Relaxed point defects in AlInS3 (Cc)

Each is one defect in a periodic cell, named by the atoms that it adds and removes. Nearby atoms may have rearranged, and its site needn't be the most stable one. Unless it was free, the lattice is the bulk crystal's, which may come from another functional.

Be in place of one Al atom (Al9BeIn10S30, charge +1), loosely relaxed in r2SCAN:
50
Lattice="-7.9385 0 -6.2208 5.8761 -10.1739 0.0253 -9.6896 -3.3913 6.1449" pbc="T T T"
S -5.666 -9.637 -4.244
S -2.026 -9.691 -4.035
S -5.821 -2.98 -4.031
S -7.964 -6.338 -3.916
S -9.819 -2.606 -3.891
S -3.889 -6.1 -3.624
Al -3.971 -10.571 -3.237
In -5.896 -7.533 -3.123
Al -4.061 -3.877 -3.142
In -5.957 -0.767 -3.132
S -7.594 -10.713 -1.062
S -13.484 -7.316 -1.013
S -1.767 -7.203 -0.981
S -3.955 -10.614 -0.912
S -9.826 -7.281 -0.838
S 1.925 -7.187 -0.778
S -7.825 -3.78 -0.758
S -3.992 -3.699 -0.826
S -15.648 -3.855 -0.655
S 0.018 -10.836 -0.592
S -5.822 -7.482 -0.626
S -11.608 -4.085 -0.621
S 0.102 -4.049 -0.626
S -11.564 -10.855 -0.512
In -1.847 -2.583 -0.165
Al -5.92 -9.717 -0.101
Al -11.783 -6.318 -0.089
Be -11.492 -12.937 -0.003
In -13.588 -9.47 0.036
In -1.947 -9.38 -0.03
Al -0.055 -6.28 -0.002
In -7.789 -6.053 0.009
Al -6.006 -2.848 0.013
In -13.58 -2.652 0.029
S -9.501 -9.767 2.02
S -3.681 -6.263 2.122
S -5.863 -9.84 2.226
S -11.752 -6.36 2.245
S -6.006 -2.953 2.35
S -7.705 -12.937 2.546
S -1.9 -9.535 2.473
S -7.703 -6.206 2.516
In -9.718 -7.64 3.039
Al -7.843 -10.714 3.07
Al -1.997 -7.278 3.075
In -3.812 -4.078 3.097
S -10.02 -3.35 3.059
In -3.867 -10.844 3.296
Al -7.767 -4.094 3.328
S -10.945 -3.579 4.951

Be in place of one Al atom (Al9BeIn10S30, atomic moments summing to 0.6 μB), loosely relaxed in r2SCAN:
50
Lattice="-7.9385 0 -6.2208 5.8761 -10.1739 0.0253 -9.6896 -3.3913 6.1449" pbc="T T T"
S -5.661 -9.716 -4.14
S -2.034 -9.71 -3.98
S -5.752 -2.938 -4.027
S -7.93 -6.353 -3.913
S -9.768 -2.703 -3.713
S -3.887 -6.104 -3.645
Al -3.926 -10.65 -3.149
In -5.868 -7.542 -3.1
Al -4.021 -3.877 -3.103
In -5.929 -0.733 -3.105
S -7.592 -10.681 -1.039
S -13.519 -7.295 -0.973
S -1.754 -7.254 -0.967
S -7.677 -3.856 -0.906
S -3.938 -10.622 -0.831
S -9.846 -7.23 -0.819
S 1.919 -7.202 -0.777
S -15.817 -3.799 -0.806
S -3.948 -3.799 -0.788
S -1.656 -0.312 -0.812
S -11.671 -10.958 -0.562
S 0.056 -10.856 -0.572
S -5.818 -7.5 -0.608
S -11.73 -4.085 -0.603
S 0.069 -4.062 -0.567
Be -11.736 -13.038 -0.013
Al -5.91 -9.725 -0.033
In -13.58 -9.481 -0.001
In -1.908 -9.413 0.04
Al -11.818 -6.307 -0.043
Al -0.053 -6.29 -0.005
In -7.782 -6.056 0.037
Al -5.929 -2.892 -0.013
In -13.749 -2.657 -0.027
In -1.88 -2.589 0.022
S -9.503 -9.693 2.053
S -3.655 -6.283 2.125
S -9.637 -3.012 2.24
S -5.847 -9.761 2.275
S -11.736 -6.334 2.28
S -5.898 -2.937 2.302
S -7.725 -12.883 2.492
S -1.864 -9.499 2.528
S -7.691 -6.119 2.525
Al -7.827 -10.665 3.059
In -9.68 -7.558 3.095
Al -1.97 -7.273 3.09
In -3.824 -4.123 3.134
Al -7.837 -3.909 3.136
In -3.822 -10.956 3.207

Be in place of one Al atom (Al19BeIn20S60, charge -1), relaxed in r2SCAN:
100
Lattice="4.1249 0 12.391 11.7521 -6.7826 0.0506 9.6896 10.1739 -6.1449" pbc="T T T"
S 17.766 3.908 -3.975
S 11.927 7.308 -4.031
S 13.707 4.112 -3.567
S 7.848 7.514 -3.626
Al 19.513 2.966 -3.054
In 17.648 -0.708 -2.964
In 11.735 2.663 -2.962
In 17.611 6.053 -2.955
Al 13.591 6.342 -3.024
In 11.648 9.475 -3.037
S 4.157 2.869 -0.98
S 10.028 6.244 -0.952
S 10.028 -0.568 -0.906
S 15.892 2.859 -0.902
S 13.665 -0.458 -0.719
S 7.792 2.931 -0.738
S 19.54 2.953 -0.724
S 13.657 6.329 -0.717
S 5.903 -0.693 -0.503
S 17.69 -0.715 -0.469
S 11.797 2.666 -0.478
S 17.671 6.076 -0.464
S 11.787 9.462 -0.533
S 11.816 -4.212 -0.446
Al 5.821 -2.915 0.032
Al 5.813 3.842 0.03
Al 11.686 7.253 0.047
Be 11.693 -6.32 0.056
In 9.911 -2.745 0.109
Al 11.688 0.44 0.069
In 3.856 0.721 0.051
In 15.714 0.723 0.146
Al 17.573 3.853 0.069
In 9.832 4.125 0.128
In 21.582 4.126 0.156
In 15.7 7.525 0.153
S 13.998 -2.853 2.148
S 8.131 0.545 2.128
S 19.873 0.529 2.193
S 13.999 3.932 2.166
S 11.732 -6.311 2.252
S 5.873 -2.925 2.341
S 5.874 3.849 2.339
S 11.757 0.451 2.379
S 17.635 3.842 2.382
S 11.754 7.246 2.356
S 3.992 0.711 2.546
S 9.899 -2.684 2.608
S 15.772 0.716 2.633
S 9.892 4.107 2.611
S 21.657 4.096 2.642
S 15.764 7.509 2.629
Al 9.778 -0.468 3.14
Al 15.65 -3.861 3.155
In 13.804 -0.744 3.24
In 7.912 2.658 3.215
Al 15.661 2.941 3.169
In 13.803 6.062 3.24
Al 9.79 6.335 3.154
In 19.685 2.662 3.251
S 6.25 -0.547 5.191
S 12.092 -3.909 5.254
S 17.988 -0.549 5.278
S 12.094 2.853 5.253
S 23.972 2.987 5.321
S 17.973 6.259 5.273
S 9.848 -0.454 5.45
S 15.721 -3.837 5.463
S 15.723 2.944 5.478
S 9.887 6.376 5.451
S 13.869 -0.713 5.723
S 7.983 2.679 5.698
S 19.735 2.679 5.733
S 13.862 6.085 5.71
Al 7.876 0.456 6.245
Al 13.748 3.872 6.247
Al 13.756 -2.941 6.273
Al 19.647 0.453 6.278
In 11.889 0.729 6.324
In 17.771 4.136 6.34
In 11.935 7.664 6.269
In 17.755 -2.666 6.369
S 4.392 0.581 8.199
S 10.197 -2.86 8.338
S 10.19 3.923 8.344
S 16.071 0.537 8.367
S 7.94 0.438 8.546
S 13.832 -2.958 8.573
S 19.699 0.454 8.586
S 13.815 3.849 8.557
S 17.81 -2.691 8.838
S 11.961 0.709 8.804
Al 11.856 -3.855 9.348
Al 11.848 2.93 9.346
In 9.978 -0.739 9.415
Al 17.73 -0.475 9.363
Al 5.938 -0.439 9.361
In 15.848 -4.193 9.505
S 11.907 -3.84 11.648
S 5.929 -0.395 11.633
